Relaxed surfaces of SeGe3Te2 (P3m1)

Miller indices refer to the conventional cell with roughly a = 4.1 Å, c = 10.3 Å. A slab's termination, or an adsorbate's site, needn't be the most stable one. Unless it was free, the lattice is the bulk crystal's, which may come from another functional.

A (01-12) slab (15 Ge, 5 Se and 10 Te atoms), relaxed in r2SCAN+rVV10 with the first 6 atoms held:
30
Lattice="4.0918 0 0 0 12.7707 0 0 0 26.3455" pbc="T T F"
Se 2.046 1.992 13.029
Te 2.046 10.511 13.026
Te 2.046 6.138 13.103
Ge 0 12.412 13.177
Ge 0 3.684 13.32
Ge 0 8.036 13.257
Te 2.046 6.329 7.212
Te 2.046 1.967 7.259
Ge 0 8.176 7.383
Se 2.046 10.654 7.429
Ge 0 3.795 7.471
Ge 0 12.281 7.58
Ge 2.046 5.998 10.039
Ge 2.046 10.348 9.997
Ge 2.046 1.624 10.097
Te 0 8.433 10.145
Se 0 12.684 10.148
Te 0 4.08 10.23
Ge 2.046 1.798 16.108
Te 0 8.294 16.126
Ge 2.046 10.214 16.11
Te 0 12.645 16.086
Se 0 4.159 16.166
Ge 2.046 5.876 16.197
Ge 0 3.878 18.75
Se 2.046 6.255 18.84
Te 2.046 2.04 18.93
Ge 0 7.853 18.881
Ge 0 12.263 18.869
Te 2.046 10.441 18.989

A (11-20) slab (18 Ge, 6 Se and 12 Te atoms), relaxed in r2SCAN+rVV10 with the first 12 atoms held:
36
Lattice="7.0871 0 0 0 10.6237 0 0 0 24.4894" pbc="T T F"
Se 0 0.03 11.222
Ge 2.362 1.277 11.222
Te 4.725 3.438 11.222
Ge 0 4.932 11.222
Te 2.362 7.119 11.222
Ge 4.725 8.617 11.222
Se 3.544 0.03 13.268
Ge 5.906 1.277 13.268
Te 1.181 3.438 13.268
Ge 3.544 4.932 13.268
Te 5.906 7.119 13.268
Ge 1.181 8.617 13.268
Te 4.733 3.472 7.006
Te 2.383 7.147 7.037
Ge 6.872 5.047 7.218
Se 0.06 0.036 7.273
Ge 2.123 1.335 7.304
Ge 4.518 8.75 7.273
Ge 3.503 5.098 8.841
Ge 5.843 1.466 8.923
Te 1.187 3.468 9.018
Te 5.926 7.09 9.037
Ge 1.167 8.679 8.986
Se 3.584 10.585 8.99
Te 4.731 3.468 15.472
Te 2.382 7.09 15.452
Ge 4.71 8.679 15.504
Se 0.041 10.585 15.5
Ge 2.3 1.466 15.567
Ge 7.046 5.098 15.648
Se 3.604 0.036 17.216
Ge 5.666 1.335 17.186
Ge 0.975 8.75 17.216
Ge 3.329 5.047 17.271
Te 1.189 3.472 17.483
Te 5.926 7.147 17.452

A (01-12) slab (30 Ge, 10 Se and 20 Te atoms), relaxed in r2SCAN+rVV10 with the first 24 atoms held:
60
Lattice="8.1835 0 0 0 12.7707 0 0 0 28.9991" pbc="T T F"
Se 0 3.958 12.735
Se 4.092 3.958 12.735
Te 0 12.477 12.731
Te 4.092 12.477 12.731
Te 0 8.104 12.809
Te 4.092 8.104 12.809
Ge 2.046 1.608 12.883
Ge 6.138 1.608 12.883
Ge 2.046 5.651 13.026
Ge 6.138 5.651 13.026
Ge 2.046 10.003 12.962
Ge 6.138 10.003 12.962
Te 2.046 1.673 15.679
Te 6.138 1.673 15.679
Se 2.046 5.925 15.683
Se 6.138 5.925 15.683
Ge 0 3.575 15.831
Ge 4.092 3.575 15.831
Te 2.046 10.071 15.757
Te 6.138 10.071 15.757
Ge 0 11.969 15.91
Ge 4.092 11.969 15.91
Ge 0 7.617 15.973
Ge 4.092 7.617 15.973
Ge 2.089 0.304 8.607
Te 6.136 10.382 9.628
Te 6.137 6.09 9.797
Te 2.039 10.295 9.834
Te 2.044 6.067 9.883
Se 6.136 1.98 10.026
Ge 4.141 12.142 10.027
Ge 8.145 12.153 10.004
Se 2.047 2.181 10.122
Ge 0.039 7.866 10.06
Ge 4.055 7.872 10.055
Ge 4.289 3.708 10.175
Ge 7.98 3.712 10.171
Te -0.001 3.676 18.728
Te 4.088 3.706 18.699
Te 0.002 12.134 18.712
Te 4.087 12.087 18.682
Se 4.092 7.977 18.79
Se 8.178 7.957 18.783
Ge 6.081 1.244 18.854
Ge 2.1 1.252 18.851
Ge 2.015 5.64 18.89
Ge 6.165 5.639 18.903
Ge 2.04 9.717 18.993
Ge 6.137 9.72 19.003
Ge 4.092 7.626 21.384
Ge 0.004 7.873 21.392
Ge 0.002 3.212 21.502
Ge 4.088 3.328 21.473
Se 1.943 9.954 21.458
Se 6.226 9.961 21.459
Ge 8.182 11.512 21.466
Te 2.086 1.424 21.598
Te 6.094 1.421 21.588
Te 2.044 5.817 21.598
Te 6.137 5.815 21.607

A (01-13) slab (15 Ge, 5 Se and 10 Te atoms), relaxed in r2SCAN+rVV10 with the first 10 atoms held:
30
Lattice="4.0918 0 0 -2.0459 15.0291 0 0 0 26.1783" pbc="T T F"
Se 0 0.021 11.534
Ge 2.046 1.738 11.487
Ge 0 12.775 12.14
Te 2.046 10.881 12.364
Ge 0 8.499 13.076
Te 2.046 6.608 13.298
Se 2.046 2.528 14.039
Ge 0 4.245 13.992
Ge 0 0.253 14.645
Te 0 13.387 14.869
Ge 0.003 7.731 7.347
Te 2.05 5.915 7.444
Ge 0.004 3.296 8.174
Te 2.051 1.494 8.417
Ge 2.047 14.177 9.128
Se 0.004 12.561 9.418
Ge 2.044 10.282 9.698
Te 0.003 8.377 10.072
Ge 2.045 5.972 10.401
Te 0.003 4.111 10.8
Ge 2.044 10.986 15.728
Te 0.001 9.111 15.954
Ge 2.04 6.689 16.364
Se -0.001 5.052 16.512
Ge 2.042 2.769 16.691
Te 0 1.025 17.326
Ge -0.005 13.552 17.684
Te 2.043 11.8 18.333
Ge -0.004 8.922 18.764
Se 2.042 7.346 18.884

A (0001) slab (3 Ge, 1 Se and 2 Te atoms), relaxed in r2SCAN+rVV10 with the first 2 atoms held:
6
Lattice="4.0918 0 0 -2.0459 3.5436 0 0 0 22.6968" pbc="T T F"
Se 0 0 10.665
Ge 0 2.362 11.912
Te 0 2.362 7.047
Ge 2.046 1.181 8.49
Te 2.046 1.181 14.186
Ge 0 0 15.666
